Relaxed structures: NaSbO3/AgNbO3 on LaAl0.5Sc0.5O3(001)

Each layer is strained to the substrate's lattice, and an alloy is one ordered cell. In a superlattice, the layers' middles were held while the interfaces relaxed.

Bulk AgNbO3, strained in its (001) plane, started from a⁻a⁻c⁺ tilts (AgNbO3), relaxed in r2SCAN:
{"group": "Pnma", "cell": {"a": 5.548, "b": 7.873, "c": 5.548}, "sites": [["Ag", "4c", 0.0084, 0.75, 0.4999], ["Nb", "4a", 0, 0, 0], ["O", "4c", 0.0097, 0.25, 0.0539], ["O", "8d", 0.2139, 0.0271, 0.7133]]}

Bulk AgNbO3, strained in its (001) plane, started from a⁻a⁻c⁻ tilts (AgNbO3), relaxed in r2SCAN:
{"group": "C2/c", "cell": {"a": 9.536, "b": 5.548, "c": 5.548, "beta": 124.4}, "sites": [["Ag", "4e", 0, 0.252, 0.75], ["Nb", "4d", 0.25, 0.25, 0.5], ["O", "4e", 0, 0.3076, 0.25], ["O", "8f", 0.2211, 0.0338, 0.7553]]}

A superlattice of the two layers (11 Ag, 13 Na, 11 Nb, 72 O and 13 Sb atoms), relaxed in r2SCAN:
120
Lattice="5.548 0 0 0 5.548 0 0 0 46.4296" pbc="T T T"
Nb 0.013 0.013 0.028
Sb 2.769 2.781 0.024
O 3.973 1.21 0.277
O 4.332 3.982 0.273
O 0.336 0.058 1.983
Ag 5.507 2.67 1.965
O 2.406 2.85 1.97
Ag 2.802 5.451 1.975
O 3.962 1.191 3.712
O 4.372 3.961 3.72
Nb 2.746 2.609 3.937
Nb 0.039 5.383 3.944
O 1.17 1.596 4.179
O 1.616 4.372 4.181
Ag 2.808 0.003 5.923
O 3.076 2.718 5.898
Ag 5.516 2.775 5.92
O 5.243 5.499 5.91
O 1.183 1.587 7.66
O 1.591 4.361 7.66
Nb 0 0 7.873
Nb 2.774 2.774 7.873
O 3.957 1.187 8.086
O 4.365 3.961 8.086
O 0.299 0.054 9.842
Ag 0 2.728 9.842
O 2.475 2.828 9.842
Ag 2.774 5.502 9.842
O 3.957 1.187 11.597
O 4.365 3.961 11.597
Nb 0 0 11.81
Nb 2.774 2.774 11.81
O 1.183 1.587 12.023
O 1.591 4.361 12.023
Ag 2.774 0.046 13.778
O 3.073 2.72 13.778
Ag 0 2.82 13.778
O 5.249 5.494 13.778
O 1.157 1.611 15.515
O 1.614 4.384 15.528
Nb 2.743 2.623 15.742
Nb 0.024 5.397 15.75
O 3.95 1.185 15.964
O 4.368 3.96 15.973
O 0.309 0.084 17.711
Ag 0.003 2.711 17.713
O 2.452 2.825 17.712
Ag 2.768 5.497 17.712
O 4.379 3.952 19.408
O 3.933 1.161 19.466
Nb 5.517 0.153 19.679
Nb 2.796 2.937 19.666
O 1.218 1.545 19.929
O 1.6 4.358 19.914
Na 2.739 0.221 21.607
O 3.162 2.726 21.622
Ag 0.031 2.896 21.614
O 5.157 5.451 21.626
O 1.196 1.592 23.21
O 1.643 4.409 23.248
Sb 2.79 2.791 23.554
Sb 0.006 5.544 23.551
O 3.96 1.194 23.862
O 4.372 3.978 23.927
O 0.489 0.135 25.46
Na 5.511 2.59 25.469
O 2.288 2.878 25.459
Na 2.817 5.382 25.45
O 3.958 1.196 27.023
O 4.369 3.968 27.025
Sb 0.001 0.004 27.367
Sb 2.777 2.778 27.367
O 1.184 1.586 27.713
O 1.594 4.36 27.705
Na 2.728 0.183 29.273
O 3.268 2.662 29.275
Na 0.046 2.958 29.275
O 5.056 5.435 29.274
O 1.184 1.58 30.836
O 1.59 4.354 30.836
Sb 0 0 31.181
Sb 2.774 2.774 31.181
O 3.958 1.194 31.526
O 4.364 3.968 31.526
O 0.495 0.115 33.087
Na 5.502 2.592 33.087
O 2.279 2.889 33.087
Na 2.82 5.366 33.087
O 3.958 1.194 34.648
O 4.364 3.968 34.648
Sb 0 0 34.993
Sb 2.774 2.774 34.993
O 1.184 1.58 35.338
O 1.59 4.354 35.338
Na 2.728 0.182 36.899
O 3.269 2.659 36.899
Na 0.046 2.956 36.899
O 5.053 5.433 36.899
O 1.184 1.581 38.462
O 1.591 4.355 38.46
Sb 0 0.001 38.805
Sb 2.774 2.775 38.807
O 3.958 1.194 39.152
O 4.365 3.969 39.152
O 0.495 0.114 40.712
Na 5.502 2.595 40.718
O 2.282 2.894 40.714
Na 2.82 5.366 40.715
O 3.952 1.19 42.283
O 4.368 3.962 42.292
Sb 0.001 0 42.615
Sb 2.772 2.772 42.623
O 1.18 1.589 42.96
O 1.595 4.359 42.969
Na 2.755 0.155 44.542
O 3.244 2.672 44.534
Na 0.034 2.936 44.54
O 5.144 5.485 44.529
O 1.234 1.536 46.162
O 1.536 4.304 46.154
